Relaxed structures: amorphous SiO2/HfO2 with an oxide layer of 50% Eu and 50% Gd

Each slab has the added oxide between SiO2 below and HfO2 above. Learned potentials melted, quenched and relaxed it. DFT then relaxed only its middle, for up to 12 steps.

A slab (Eu4Gd4Hf24O108Si24), relaxed in r2SCAN:
164
Lattice="10.5 0 0 0 10.5 0 0 0 29" pbc="T T F"
O 5.676 0.878 5.003
O 5.989 3.707 5.135
O 4.788 8.552 5.219
O 7.83 5.786 5.41
O 5.156 6.067 5.765
Si 5.198 10.013 5.822
Si 5.959 2.256 5.885
Si 6.423 5.077 5.911
O -0.001 6.681 5.858
O 2.629 6.923 5.897
Si 4.192 7.309 6.125
O 2.158 2.069 6.279
O 1.403 4.589 6.274
Si 8.938 6.659 6.265
O 8.448 8.192 6.258
O 8.978 0.225 6.493
O 7.445 2.252 6.508
O 3.774 10.405 6.491
Si 1.363 6.176 6.598
O 10.113 2.678 6.801
O 6.44 9.789 6.843
O 4.737 2.256 6.985
Si 1.163 3.161 6.961
Si 3.377 1.341 7.075
Si 8.837 1.728 7.105
Si 8.029 9.513 7.051
O 6.666 4.734 7.505
O 4.245 7.67 7.722
O 8.926 6.031 7.776
O 1.363 6.406 8.225
O 6.693 7.176 8.346
O 1.645 3.34 8.516
Si 7.486 5.762 8.459
O 2.813 1.052 8.572
O 8.643 1.626 8.713
O 8.263 9.516 8.661
Si 5.213 7.354 8.963
Si 2.348 2.275 9.549
Si 8.624 0.265 9.636
O 10.158 4.865 9.703
Si 0.991 5.814 9.738
O 4.588 6.103 9.759
O 7.637 5.152 9.946
O 5.409 8.565 10.057
O 10.091 10.402 10.165
O 3.622 2.897 10.311
O 0.64 7.218 10.632
O 1.384 1.721 10.709
Si 8.934 4.45 10.656
O 1.957 5.05 10.761
O 7.605 0.611 10.882
O 8.669 2.895 10.981
O 1.897 9.601 11.065
Si 0.763 0.296 11.198
O 6.02 2.761 11.151
O 7.869 8.215 11.277
Si 4.399 6.343 11.354
Si 6.292 8.433 11.46
Si 7.413 2.059 11.608
Si 4.549 3.222 11.57
Si 1.696 8.091 11.608
O 3.106 7.274 11.73
O 4.372 4.836 11.959
O 5.721 6.963 12.018
O 9.187 5.006 12.151
Gd 9.345 7.201 12.403
O 5.922 9.454 12.636
O 0.183 0.422 12.67
Eu 2.205 4.553 12.945
O 4.024 2.754 13.039
O 0.826 8.162 12.976
O 7.434 2.27 13.23
O 0.935 3.163 14.088
Eu 9.104 3.622 14.131
O 9.553 5.903 14.439
O 2.649 6.043 14.416
O 8.69 8.381 14.423
Gd 0.075 9.861 14.501
Gd 5.53 2.699 14.738
Eu 6.249 9.026 14.679
O 5.352 0.539 14.986
O 5.655 6.848 14.992
O 9.909 1.477 15.179
O 1.976 0.721 15.265
Si 0.938 2.043 15.298
Si 9.376 7.178 15.42
O 7.362 3.933 15.722
Hf 3.748 6.642 15.826
O 0.265 7.876 15.882
O 4.114 8.77 15.947
Hf 3.836 0.328 16.266
O 4.63 4.865 16.273
Hf 6.589 5.799 16.404
O 4.291 2.253 16.569
O 8.324 6.787 16.567
O 1.175 2.809 16.666
O 2.949 7.219 17.734
O 5.791 7.212 17.76
O 9.857 9.861 17.789
O 5.497 10.231 17.776
Gd 0.956 8.471 17.907
O 2.741 10.005 17.95
Hf 4.379 3.588 18.149
O 2.601 4.694 18.133
Eu 7.87 3.282 18.188
O 9.819 4.38 18.223
O 6.224 4.776 18.162
Hf 4.422 8.566 18.345
Hf 1.101 3.334 18.544
O 8.075 1.291 18.841
O 2.964 2.304 18.991
O 5.751 2.338 19.002
O 0.549 1.596 19.404
O 0.757 6.889 19.377
Hf 9.542 0.122 19.513
Hf 6.257 0.51 19.518
O 7.982 6.921 19.534
Hf 2.664 5.997 19.646
Hf 2.417 0.553 19.699
Hf 9.564 5.772 19.703
Hf 6.186 6.112 19.694
O 4.378 7.248 19.917
O 4.368 4.668 20.038
O 0.93 9.663 20.094
O 4.343 9.988 20.058
O 0.987 4.538 20.208
O 7.898 4.454 20.156
O 7.79 9.745 20.178
O 2.625 0.48 21.759
O 6.125 0.484 21.759
O 9.618 0.485 21.76
O 2.626 5.73 21.758
O 6.124 5.733 21.758
O 9.617 5.734 21.759
O 2.63 3.204 21.95
O 6.13 3.207 21.956
O 9.63 3.208 21.956
O 2.631 8.455 21.951
O 6.131 8.457 21.956
O 9.629 8.459 21.956
Hf 0.88 4.321 22.242
Hf 4.38 4.322 22.242
Hf 7.878 4.324 22.245
Hf 0.88 9.571 22.243
Hf 4.381 9.571 22.244
Hf 7.879 9.574 22.247
Hf 2.63 1.735 23.342
Hf 6.13 1.736 23.345
Hf 9.629 1.738 23.345
Hf 2.63 6.984 23.341
Hf 6.13 6.984 23.344
Hf 9.629 6.987 23.344
O 0.877 0.442 23.712
O 4.38 0.441 23.715
O 7.875 0.445 23.72
O 0.877 5.691 23.71
O 4.38 5.69 23.714
O 7.875 5.694 23.717
O 0.882 2.883 23.769
O 4.378 2.883 23.77
O 7.881 2.886 23.771
O 0.882 8.132 23.768
O 4.379 8.132 23.77
O 7.881 8.135 23.771

A slab (Eu4Gd4Hf24O108Si24), relaxed in r2SCAN:
164
Lattice="10.5 0 0 0 10.5 0 0 0 29" pbc="T T F"
O 8.543 4.627 5.137
O 1.223 1.496 5.168
O 0.797 4.043 5.161
O 10.306 6.548 5.159
O 5.775 4.204 5.398
O 3.434 2.932 5.452
O 0.224 9.252 5.496
Si 10.056 5 5.641
Si 1.808 2.898 5.777
Si 1.114 0.074 5.949
Si 7.151 4.893 5.961
O 6.842 6.506 5.993
O 2.092 7.518 5.989
Si 0.482 7.724 6.041
O 2.669 10.062 6.002
O 4.549 8.046 6.299
Si 4.738 3.371 6.355
Si 3.081 8.616 6.637
Si 5.918 7.465 6.93
O 5.706 2.26 7.125
O 0.391 0.531 7.317
O 10.038 4.964 7.272
O 1.788 3.089 7.414
O 7.397 4.171 7.407
O 6.677 8.809 7.412
O 8.363 1.619 7.502
O 4.088 4.281 7.551
O 0.072 7.45 7.616
Si 7.131 2.637 7.892
Si 9.507 0.617 8.125
O 5.611 6.534 8.222
O 2.691 8.867 8.202
O 8.942 9.605 8.229
Si 2.647 4.184 8.287
O 1.87 5.605 8.276
Si 0.286 5.98 8.297
Si 7.537 9.067 8.757
O 9.9 1.317 9.546
O 6.894 2.344 9.486
O 7.412 7.731 9.649
Si 5.874 7.136 9.719
Si 3.344 9.043 9.684
O 7.034 10.277 9.695
O 3.798 0.129 9.78
O 2.366 3.671 9.774
O 10.214 5.969 9.821
O 4.806 8.323 9.839
O 4.563 2.8 10.53
O 9.057 3.757 10.5
Si 6.974 1.116 10.565
Si 9.515 2.219 10.818
O 2.408 8.473 10.817
Si 4.255 1.188 10.884
Si 3.075 3.154 11.111
Si 9.479 5.22 11.064
O 5.835 6.245 11.066
O 8.248 1.443 11.517
O 5.686 0.778 11.562
O 2.905 1.611 11.709
O 8.321 6.091 11.736
O 0.275 2.39 11.811
O 2.396 4.117 12.207
O 0.017 4.976 12.341
Si 6.862 6.478 12.359
Si 0.897 3.61 12.68
Eu 2.247 7.342 12.697
O 6.753 7.902 13.095
O 6.484 5.351 13.497
O 1.073 9.364 13.518
O 3.945 6.125 13.73
O 4.536 3.48 13.906
O 3.509 8.768 13.893
Gd 5.58 9.674 13.966
Si 5.012 4.968 14.147
O 0.961 3.258 14.217
Si 2.343 9.812 14.439
O 2.995 0.756 14.493
O 6.308 0.977 14.713
O 1.339 6.818 14.685
O 9.013 6.764 15.149
Eu 10.295 8.545 15.227
Gd 3.069 2.746 15.275
Eu 10.493 5.052 15.361
O 5.201 5.237 15.786
Eu 6.994 6.819 15.834
Gd 3.24 6.73 15.883
O 5.477 8.592 15.911
Gd 7.819 1.541 15.96
O 1.895 9.33 15.956
O 8.794 3.735 16.055
O 8.854 10.017 16.062
O 2.111 4.657 16.163
O 3.671 2.979 17.578
O 0.056 8.251 17.623
O 6.961 2.935 17.72
O 0.022 5.52 17.725
O 3.53 8.152 17.709
O 7.275 8.17 17.718
O 3.669 0.165 17.784
O 7.022 0.267 17.779
O 0.211 3.053 17.845
O 7.106 5.516 17.78
O 0.176 0.257 17.931
Hf 5.349 9.347 17.861
Hf 8.842 4.113 18.032
O 3.663 5.552 17.959
Hf 5.351 4.229 18.122
Hf 1.858 9.485 18.058
Hf 8.884 9.512 18.082
Hf 1.88 4.22 18.155
Hf 3.659 1.537 19.286
Hf 0.17 1.643 19.337
Hf 7.021 1.573 19.348
Hf 0.069 6.868 19.278
Hf 7.185 6.859 19.349
O 8.818 2.662 19.434
Hf 3.602 6.931 19.385
O 5.392 7.983 19.385
O 1.986 2.71 19.539
O 1.804 8.001 19.489
O 5.301 2.776 19.557
O 8.908 7.998 19.577
O 8.851 5.456 19.745
O 1.937 0.207 19.763
O 5.369 0.202 19.75
O 8.798 0.207 19.754
O 1.807 5.492 19.758
O 5.434 5.456 19.776
O 0.106 1.361 21.424
O 3.613 1.357 21.419
O 7.118 1.358 21.419
O 0.116 6.613 21.433
O 3.622 6.612 21.425
O 7.117 6.611 21.428
O 0.114 4.087 21.622
O 3.617 4.084 21.61
O 7.116 4.083 21.619
O 0.112 9.333 21.625
O 3.613 9.332 21.618
O 7.116 9.33 21.621
Hf 1.867 5.203 21.909
Hf 5.367 5.201 21.907
Hf 8.864 5.202 21.915
Hf 1.863 10.45 21.908
Hf 5.365 10.446 21.902
Hf 8.863 10.45 21.909
Hf 0.113 2.614 23.009
Hf 3.615 2.615 23.001
Hf 7.114 2.61 23.006
Hf 0.114 7.866 23.018
Hf 3.615 7.863 23.012
Hf 7.114 7.863 23.015
O 1.862 1.322 23.376
O 5.365 1.318 23.371
O 8.86 1.319 23.382
O 1.868 3.763 23.431
O 5.362 3.76 23.432
O 8.862 3.761 23.439
O 1.873 6.571 23.383
O 5.366 6.568 23.384
O 8.864 6.57 23.39
O 1.864 9.014 23.439
O 5.364 9.012 23.435
O 8.862 9.014 23.443

A slab (Eu4Gd4Hf24O108Si24), relaxed in r2SCAN:
164
Lattice="10.5 0 0 0 10.5 0 0 0 29" pbc="T T F"
O 5.078 5.465 5.14
O 4.267 8.167 5.087
O 4.216 2.88 5.215
O 3.462 0.288 5.329
O 9.48 2.924 5.527
O 1.594 2.156 5.609
O 6.843 3.628 5.579
O 1.657 8.867 5.726
Si 5.261 3.991 5.84
Si 5.203 6.975 5.766
Si 3.259 9.254 5.837
Si 3.172 1.799 5.886
O 6.788 7.422 5.868
O 10.28 0.239 5.962
O 8.656 5.58 6.049
O 9.494 8.159 6.098
Si 0.085 1.847 6.158
Si 8.335 3.964 6.154
Si 0.212 9.227 6.449
Si 8.275 7.118 6.53
O 4.516 6.729 7.205
O 3.715 9.208 7.407
O 3.427 1.845 7.497
O 4.916 3.97 7.452
O 8.313 3.641 7.734
O 0.013 2.103 7.759
O 0.502 9.185 8.068
O 8.092 7.309 8.15
Si 3.869 7.798 8.205
Si 4.4 2.756 8.425
Si 9.313 2.744 8.628
O 2.362 7.375 8.633
O 5.733 1.923 8.82
O 10.462 6.864 9.085
O 8.327 1.528 9.181
Si 1.022 8.094 9.16
Si 8.928 6.898 9.528
O 4.739 8.159 9.52
O 6.436 10.137 9.549
O 3.549 3.421 9.61
Si 6.856 1.191 9.709
O 9.936 3.398 9.934
Si 5.139 9.511 10.28
O 8.758 5.565 10.437
O 3.92 0.095 10.564
O 1.097 8.754 10.592
O 8.614 8.017 10.695
Si 3.657 3.654 11.193
Si 9.307 4.217 11.197
O 6.67 1.503 11.335
O 5.223 3.657 11.545
O 2.858 2.33 11.819
O 7.884 3.726 11.776
O 2.855 4.897 11.78
O 5.647 9.162 11.775
Si 3.328 0.709 11.958
Si 6.547 2.968 12.17
O 4.164 7.062 12.215
O 10.423 3.959 12.343
Si 8.146 7.82 12.256
Eu 0.049 9.458 12.321
O 9.868 1.072 12.421
O 1.895 0.246 12.521
O 6.793 6.979 12.483
Si 5.43 7.85 12.735
O 8.171 9.342 12.78
Hf 0.785 2.189 12.881
Si 3.334 5.889 13.018
O 4.379 0.645 13.158
O 9.365 7.193 13.168
Gd 6.634 0.238 13.525
O 6.415 2.603 13.719
O 2.126 6.641 13.735
O 4.351 5.074 13.959
O 5.402 8.524 14.193
O 0.041 8.924 14.712
O 1.133 1.649 14.751
Si 9.482 7.63 14.786
Eu 3.457 0.843 15.244
O 8.094 7.895 15.541
O 8.296 0.493 15.621
O 5.71 0.594 15.573
Gd 5.301 4.112 15.636
O 10.271 6.503 15.654
Gd 1.848 7.408 15.701
Gd 0.061 0.285 16.099
O 3.564 2.734 16.249
Eu 5.872 7.582 16.169
O 6.715 5.631 16.314
O 2.464 9.603 16.253
O 3.723 6.316 16.403
Si 7.002 1.01 16.452
O 7.1 2.574 16.916
Eu 8.714 6.199 17.382
O 9.865 4.178 17.815
O 9.93 8.433 17.816
O 6.84 0.234 17.915
O 1.601 0.954 17.948
O 4.205 0.797 18.007
O 4.586 4.302 18.025
O 4.512 8.159 18.01
O 9.415 0.924 18.129
O 1.998 7.696 18.113
Hf 3.179 2.667 18.228
O 2.069 4.47 18.158
Hf 3.392 6.068 18.338
O 7.23 7.868 18.3
Hf 3.05 9.65 18.288
Hf 8.492 2.942 18.465
Hf 8.492 9.575 18.598
O 7.508 4.714 18.892
Hf 0.585 4.473 19.523
O 9.975 6.218 19.494
Hf 5.65 0.835 19.588
Hf 0.459 0.986 19.642
Hf 5.774 4.221 19.627
Hf 0.565 7.888 19.553
Hf 5.722 8.1 19.624
O 5.013 6.171 19.739
O 4.58 2.542 19.794
O 9.894 2.738 19.934
O 7.111 2.439 19.987
O 1.908 2.585 20.005
O 9.858 9.649 20.045
O 1.881 9.677 19.958
O 4.535 9.698 19.958
O 2.011 6.135 20.106
O 7.12 9.664 20.144
O 0.8 0.875 21.709
O 6.05 0.873 21.71
O 0.8 4.373 21.711
O 6.048 4.375 21.711
O 0.8 7.875 21.708
O 6.051 7.87 21.709
O 3.328 0.875 21.91
O 8.58 0.871 21.909
O 3.328 4.377 21.909
O 8.578 4.369 21.91
O 3.329 7.875 21.907
O 8.579 7.872 21.907
Hf 2.218 2.626 22.194
Hf 7.467 2.62 22.195
Hf 2.217 6.126 22.194
Hf 7.468 6.121 22.194
Hf 2.218 9.624 22.194
Hf 7.468 9.623 22.194
Hf 4.803 0.873 23.296
Hf 10.056 0.87 23.297
Hf 4.803 4.375 23.297
Hf 10.054 4.369 23.297
Hf 4.806 7.873 23.296
Hf 10.053 7.87 23.295
O 0.852 2.622 23.667
O 3.658 2.627 23.722
O 6.098 2.622 23.666
O 8.91 2.62 23.722
O 0.852 6.124 23.668
O 3.66 6.127 23.721
O 6.102 6.126 23.668
O 8.911 6.121 23.719
O 0.852 9.622 23.667
O 3.66 9.623 23.721
O 6.1 9.626 23.666
O 8.91 9.621 23.721

A slab (Eu4Gd4Hf24O108Si24), relaxed in r2SCAN:
164
Lattice="10.5 0 0 0 10.5 0 0 0 29" pbc="T T F"
O 6.141 0.869 5.185
O 4.824 8.987 5.306
O 6.362 3.542 5.412
O 5.346 5.989 5.364
O 8.602 1.873 5.472
O 3.577 0.885 5.806
Si 7.016 2.098 5.812
Si 4.957 0.007 5.913
O 0.947 1.643 5.946
O 10.083 3.88 5.935
O 1.465 5.712 6.04
O 9.335 6.486 5.996
Si 5.143 7.518 5.973
Si 9.977 2.309 6.281
Si 5.979 4.816 6.342
Si 10.425 5.354 6.492
O 6.708 7.78 6.454
Si 2.174 0.802 6.626
O 1.809 9.721 6.598
O 3.753 7.246 6.836
Si 7.979 6.825 6.872
O 7.331 5.355 7.061
Si 2.366 6.455 7.19
O 6.782 2.084 7.425
O 5.356 10.391 7.511
O 5.014 4.557 7.622
O 1.222 7.476 7.736
O 9.706 1.882 7.827
Si 1.21 9.049 7.945
O 10.347 5.186 8.107
O 2.41 1.189 8.222
O 8.545 7.534 8.191
O 10.334 9.829 8.221
Si 6.513 0.741 8.282
O 2.702 5.34 8.317
O 7.905 10.429 8.3
Si 9.359 0.531 8.662
Si 4.13 4.897 8.938
O 2.03 9.439 9.325
Si 2.248 0.529 9.689
Si 10.326 4.749 9.693
O 4.775 6.227 9.682
O 6.024 1.153 9.772
Si 8.712 7.22 9.817
O 4.034 3.669 9.94
O 9.905 3.261 10.123
O 9.298 0.774 10.23
O 9.161 5.719 10.216
O 7.183 7.197 10.381
O 3.603 0.451 10.55
O 1.244 1.433 10.566
O 1.197 4.952 10.558
O 9.84 8.15 10.573
Si 10.214 1.897 10.948
Si 5.877 6.412 10.89
Si 5.059 0.989 11.049
O 5.933 4.851 11.433
Si 4.569 3.955 11.462
O 1.749 7.186 11.673
O 4.86 2.415 11.896
Si 1.8 5.543 11.939
Si 0.348 8.191 11.92
O 3.366 4.874 12.134
O 5.31 7.377 12.073
O 1.207 9.546 12.203
O 5.377 10.435 12.188
Gd 3.465 8.961 12.354
O 9.796 1.904 12.478
O 10.023 7.793 13.227
O 1.198 5.29 13.381
Si 5.674 7.292 13.768
O 3.259 10.241 14.037
O 6.347 5.882 14.05
Gd 5.071 1.248 14.157
O 7.053 2.25 14.192
O 4.067 7.406 14.197
Hf 8.966 1.98 14.308
O 6.398 8.615 14.293
Gd 1.111 10.245 14.544
O 4.555 3.313 14.574
Eu 3.379 5.124 14.752
O 0.509 1.91 14.914
Eu 0.108 6.683 15.085
O 9.114 3.751 15.194
O 1.577 8.201 15.234
Eu 6.577 4.185 15.472
O 8.772 0.604 15.841
O 1.524 4.923 15.974
O 5.251 0.308 16.129
Gd 3.675 8.922 16.066
Hf 0.347 3.407 16.198
O 4.875 5.333 16.323
Eu 7.316 8.946 16.278
O 2.062 0.029 16.542
O 8.744 7.165 16.496
O 5.571 7.956 17.093
O 6.974 2.547 17.65
O 9.852 4.382 17.658
O 0.3 2.042 17.803
Hf 8.719 0.972 17.905
O 3.532 2.308 17.922
O 7.053 5.316 17.923
O 2.98 7.562 17.856
Hf 5.448 1.103 17.967
O 0.479 6.868 18.023
Hf 5.175 6.22 18.064
O 7.071 10.421 18.136
Hf 8.901 6.072 18.223
Hf 2.082 0.845 18.289
O 3.299 5.307 18.332
O 9.753 9.873 18.324
O 4.009 10.266 18.521
Si 1.941 6.235 18.598
Hf 6.996 3.644 19.441
O 1.404 4.78 19.408
Hf 0.099 8.502 19.414
Hf 10.414 3.428 19.462
Hf 3.467 3.607 19.465
Hf 3.522 8.629 19.511
O 1.712 9.793 19.521
O 5.258 4.605 19.555
O 8.773 2.036 19.712
O 5.359 2.091 19.846
O 8.751 4.632 19.825
O 5.023 7.365 19.837
O 8.966 7.37 19.765
O 1.775 2.219 19.919
O 1.885 7.249 19.968
O 0.013 3.283 21.547
O 3.507 3.285 21.545
O 7.015 3.282 21.544
O 0.012 8.532 21.542
O 3.507 8.535 21.542
O 7.015 8.533 21.539
O 0.016 0.756 21.737
O 3.515 0.76 21.736
O 7.016 0.758 21.738
O 0.018 6.005 21.738
O 3.515 6.009 21.737
O 7.017 6.007 21.732
Hf 1.765 1.877 22.029
Hf 5.266 1.875 22.028
Hf 8.767 1.874 22.029
Hf 1.765 7.126 22.028
Hf 5.267 7.124 22.023
Hf 8.768 7.124 22.025
Hf 0.016 4.539 23.131
Hf 3.515 4.542 23.128
Hf 7.017 4.541 23.125
Hf 0.015 9.788 23.127
Hf 3.514 9.791 23.126
Hf 7.016 9.787 23.125
O 1.764 3.249 23.501
O 5.264 3.25 23.496
O 8.766 3.247 23.5
O 1.763 8.499 23.497
O 5.265 8.498 23.491
O 8.765 8.496 23.494
O 1.766 0.441 23.556
O 5.265 0.439 23.555
O 8.766 0.437 23.556
O 1.768 5.692 23.558
O 5.268 5.69 23.552
O 8.765 5.69 23.554

A slab (Eu4Gd4Hf24O108Si24), relaxed in r2SCAN:
164
Lattice="10.5 0 0 0 10.5 0 0 0 29" pbc="T T F"
O 1.266 4.502 5.077
O 0.423 7.21 5.186
O 9.204 5.132 5.254
O 2.024 1.841 5.402
O 6.231 4.824 5.442
O 7.524 7.031 5.511
O 1.295 9.807 5.47
Si 0.225 5.643 5.641
O 9.134 9.117 5.625
O 6.347 9.361 5.592
O 3.734 3.728 5.786
Si 7.704 5.474 5.848
Si 2.143 3.384 5.906
Si 0.193 8.676 5.91
O 3.873 10.435 5.994
Si 2.305 0.413 6.136
Si 7.675 8.526 6.072
Si 4.957 4.532 6.47
Si 5.14 9.681 6.667
O 4.251 5.845 7.109
O 0.579 5.734 7.235
O 1.551 3.405 7.448
O 7.866 5.01 7.397
O 4.654 8.32 7.406
O 0.396 8.59 7.502
O 2.048 0.667 7.719
O 5.615 3.677 7.687
O 7.579 8.41 7.698
O 5.914 10.472 7.869
O 7.849 2.363 8.136
Si 7.139 3.821 8.216
Si 4.088 7.032 8.196
Si 1.022 4.642 8.36
O 2.556 7.418 8.546
Si 7.001 9.549 8.692
O 10.337 1.204 8.759
Si 1.189 8.236 8.85
Si 8.798 1.5 9.13
Si 1.329 0.703 9.154
O 8.126 0.037 9.291
O 10.257 4.065 9.302
O 2.051 5.147 9.497
O 4.913 6.681 9.52
O 1.366 9.647 9.642
O 6.99 4.307 9.716
O 0.505 7.238 9.936
O 6.408 8.789 9.99
O 2.025 1.611 10.309
O 8.823 2.308 10.526
Si 5.768 7.474 10.649
Si 1.353 6.049 10.683
Si 9.853 3.749 10.91
Si 7.019 4.831 11.213
O 6.855 6.445 11.245
O 0.275 5.197 11.499
O 4.362 1.875 11.585
Si 2.75 2.18 11.685
O 8.512 4.477 11.733
O 2.478 6.602 11.714
O 4.786 7.903 11.843
O 10.483 2.874 12.138
O 2.651 3.719 12.081
O 5.837 4.15 12.082
O 2.617 9.197 12.355
Si 3.326 7.756 12.489
Si 5.448 2.597 12.577
Gd 8.883 1.384 12.708
O 6.753 1.725 12.741
O 0.061 10.128 12.765
O 2.209 1.246 12.987
Si 1.63 10.234 13.124
Gd 10.06 4.729 13.654
Eu 3.223 4.771 13.902
O 4.68 2.951 14.003
O 3.432 7.22 14.023
O 8.205 10.053 14.068
O 9.985 6.809 14.31
O 8.922 2.924 14.416
Gd 9.98 8.828 14.586
O 1.324 4.028 14.717
O 1.686 9.745 14.698
O 5.713 9.363 14.934
Si 7.131 9.996 15.257
Eu 3.708 8.974 15.589
Eu 1.768 2.155 15.819
O 6.93 1.03 15.935
O 10.292 1.17 16.055
Gd 5.165 2.55 16.132
Hf 8.566 2.338 16.207
O 3.58 4.19 16.186
O 3.6 0.702 16.273
O 7.07 3.811 16.443
O 7.934 9.346 16.584
O 9.281 3.477 17.74
O 2.045 9.048 17.675
O 5.266 6.329 17.833
O 5.094 9.164 17.806
O 1.607 3.717 17.919
O 1.674 6.246 17.938
Eu 0.027 10.405 17.953
O 8.515 1.072 18.066
O 1.828 1.202 18.098
O 5.162 3.83 18.146
Hf 3.381 4.879 18.098
Hf 6.868 4.981 18.07
O 8.73 6.091 18.062
O 5.284 1.233 18.175
Hf 6.848 10.344 18.164
Hf 3.5 10.453 18.326
Hf 0.031 4.947 18.396
O 10.317 8.531 19.136
Hf 1.786 7.702 19.309
O 7.161 8.707 19.283
Hf 5.196 7.631 19.357
O 7.136 3.534 19.508
Hf 8.787 2.365 19.613
Hf 8.706 7.409 19.593
Hf 1.699 2.466 19.656
Hf 5.267 2.542 19.717
O 3.403 3.52 19.69
O 3.488 8.767 19.674
O 3.506 6.285 19.806
O 10.46 1.035 19.945
O 10.473 3.553 19.887
O 6.893 6.267 19.931
O 6.969 1.016 20.01
O 3.506 1.069 20.023
O 10.497 6.222 19.984
O 1.728 4.526 21.568
O 5.231 4.517 21.571
O 8.728 4.521 21.568
O 1.723 9.772 21.567
O 5.229 9.768 21.573
O 8.719 9.771 21.571
O 1.728 1.796 21.769
O 5.229 1.793 21.776
O 8.726 1.796 21.771
O 1.726 7.048 21.753
O 5.225 7.042 21.761
O 8.723 7.045 21.757
Hf 10.474 5.931 22.046
Hf 3.476 0.682 22.063
Hf 6.977 0.679 22.064
Hf 10.475 0.682 22.057
Hf 3.474 5.929 22.051
Hf 6.975 5.926 22.051
Hf 1.724 8.512 23.147
Hf 8.724 8.51 23.15
Hf 1.728 3.268 23.153
Hf 5.23 3.264 23.158
Hf 8.73 3.267 23.155
Hf 5.226 8.509 23.151
O 3.475 4.555 23.523
O 6.98 4.554 23.526
O 10.477 4.556 23.519
O 3.471 9.8 23.525
O 6.974 9.798 23.531
O 10.471 9.801 23.522
O 3.477 2.115 23.59
O 6.979 2.114 23.592
O 10.479 2.116 23.584
O 3.472 7.36 23.577
O 6.975 7.358 23.578
O 10.476 7.36 23.573

A slab (Eu4Gd4Hf24O108Si24), relaxed in r2SCAN:
164
Lattice="10.5 0 0 0 10.5 0 0 0 29" pbc="T T F"
O 4.432 2.27 5.088
O 1.666 3.479 5.204
O 6.175 0.134 5.373
O 9.395 3.806 5.432
O 7.003 2.709 5.505
Si 5.783 1.675 5.815
Si 3.135 2.977 5.821
O 8.606 9.774 5.756
O 7.207 5.324 6.048
O 6.801 7.912 6.029
O 0.163 8.031 6.079
Si 0.353 3.848 6.156
Si 7.929 3.869 6.158
Si 7.053 9.508 6.199
O 0.58 0.2 6.313
O 3.737 4.37 6.386
O 2.503 6.864 6.532
Si 10.016 9.482 6.496
O 2.725 1.775 6.826
O 0.433 5.36 6.772
Si 6.63 6.561 6.934
Si 0.928 6.899 6.985
Si 3.577 5.791 7.131
O 5.041 6.431 7.223
Si 1.262 1.297 7.316
O 0.365 2.667 7.302
O 5.627 1.62 7.449
O 8.175 3.65 7.745
O 6.676 9.743 7.772
O 9.646 9.429 8.064
O 7.392 6.573 8.379
Si 6.426 0.661 8.507
O 0.65 7.372 8.541
O 2.892 5.455 8.563
O 1.536 0.612 8.744
O 7.923 1.244 8.769
Si 8.031 2.82 9.13
Si 10.294 8.571 9.279
O 5.529 0.315 9.746
Si 8.155 6.66 9.786
O 9.311 5.531 9.891
O 6.677 3.171 10.002
Si 3.205 5.04 10.094
O 8.99 8.019 10.09
O 9.244 3.051 10.162
O 4.809 5.273 10.153
Si 1.641 0.242 10.299
O 2.717 3.532 10.442
O 0.685 9.399 10.378
O 3.149 10.498 10.805
O 7.009 6.469 10.916
Si 9.554 4.39 11.017
Si 4.73 0.273 11.148
O 1.072 1.512 11.12
O 2.652 5.967 11.35
Si 5.729 5.659 11.401
Si 6.306 2.749 11.558
Si 1.693 2.935 11.596
O 4.968 1.831 11.655
O 0.508 4.1 11.655
O 5.313 9.604 12.047
O 5.896 4.246 12.249
O 8.697 4.906 12.273
O 7.548 2.237 12.375
O 4.938 6.539 12.541
Si 3.299 6.431 12.772
O 2.151 2.868 13.114
O 2.757 7.875 13.182
O 7.886 7.259 13.601
Si 8.611 5.779 13.681
Eu 9.785 8.6 14.006
Gd 6.045 9.018 13.952
O 3.071 5.453 14.066
O 10.161 6.062 14.112
O 5.958 0.765 14.194
O 9.231 0.194 14.268
O 1.314 9.643 14.32
Gd 0.952 4.187 14.382
Eu 7.896 1.877 14.467
Si 2.644 8.789 14.538
Gd 5.702 4.585 14.637
O 7.798 4.722 14.616
O 3.964 9.672 14.72
O 10.02 2.754 15.405
O 5.145 6.512 15.515
Eu 0.621 0.737 15.712
Hf 4.816 0.776 15.823
O 2.479 7.816 15.846
O 5.882 2.756 15.851
O 2.789 1.689 15.955
O 9.513 8.711 16.069
Hf 3.35 6.007 16.191
O 6.221 9.806 16.164
O 1.924 4.483 16.387
O 4.353 4.436 17.393
Hf 2.709 2.941 17.608
Eu 9.402 3.233 17.629
Gd 5.864 8.28 17.643
O 3.971 9.752 17.648
O 7.667 1.823 17.706
O 7.548 4.553 17.651
O 0.926 9.825 17.671
O 4.498 1.797 17.8
O 0.834 2.005 17.759
O 3.923 7.021 17.862
O 0.847 7.144 17.872
O 7.891 7.316 17.867
Hf 9.664 8.32 17.926
Hf 6.075 3.208 17.996
Hf 2.442 8.538 18.21
O 9.321 9.974 19.037
O 2.419 4.642 19.128
O 9.662 4.792 19.147
Hf 7.746 5.865 19.248
O 6.127 9.954 19.188
Hf 4.29 0.464 19.334
Hf 0.771 0.667 19.296
Hf 7.732 0.677 19.363
Hf 4.254 5.685 19.388
Hf 0.811 5.849 19.412
O 5.92 4.587 19.521
O 2.593 1.909 19.605
O 5.945 7.075 19.731
O 2.474 9.895 19.701
O 9.541 1.907 19.772
O 6.043 1.959 19.796
O 9.56 7.206 19.826
O 2.505 7.194 19.859
O 0.769 0.769 21.424
O 4.271 0.773 21.423
O 7.777 0.769 21.424
O 0.768 6.019 21.424
O 4.267 6.022 21.422
O 7.777 6.021 21.424
O 0.769 3.297 21.62
O 4.266 3.3 21.616
O 7.766 3.298 21.622
O 0.765 8.547 21.623
O 4.265 8.549 21.62
O 7.763 8.547 21.622
Hf 2.517 2.186 21.907
Hf 6.015 2.188 21.908
Hf 9.517 2.184 21.907
Hf 2.514 7.437 21.909
Hf 6.013 7.436 21.91
Hf 9.515 7.434 21.91
Hf 0.768 4.771 23.009
Hf 4.266 4.772 23.007
Hf 7.769 4.771 23.008
Hf 0.766 10.022 23.009
Hf 4.266 10.022 23.008
Hf 7.766 10.021 23.009
O 2.516 0.817 23.38
O 6.018 0.816 23.378
O 9.518 0.815 23.381
O 2.518 3.625 23.433
O 6.014 3.626 23.433
O 9.518 3.625 23.431
O 2.516 6.067 23.381
O 6.017 6.065 23.379
O 9.519 6.066 23.384
O 2.517 8.877 23.434
O 6.012 8.875 23.436
O 9.514 8.874 23.434
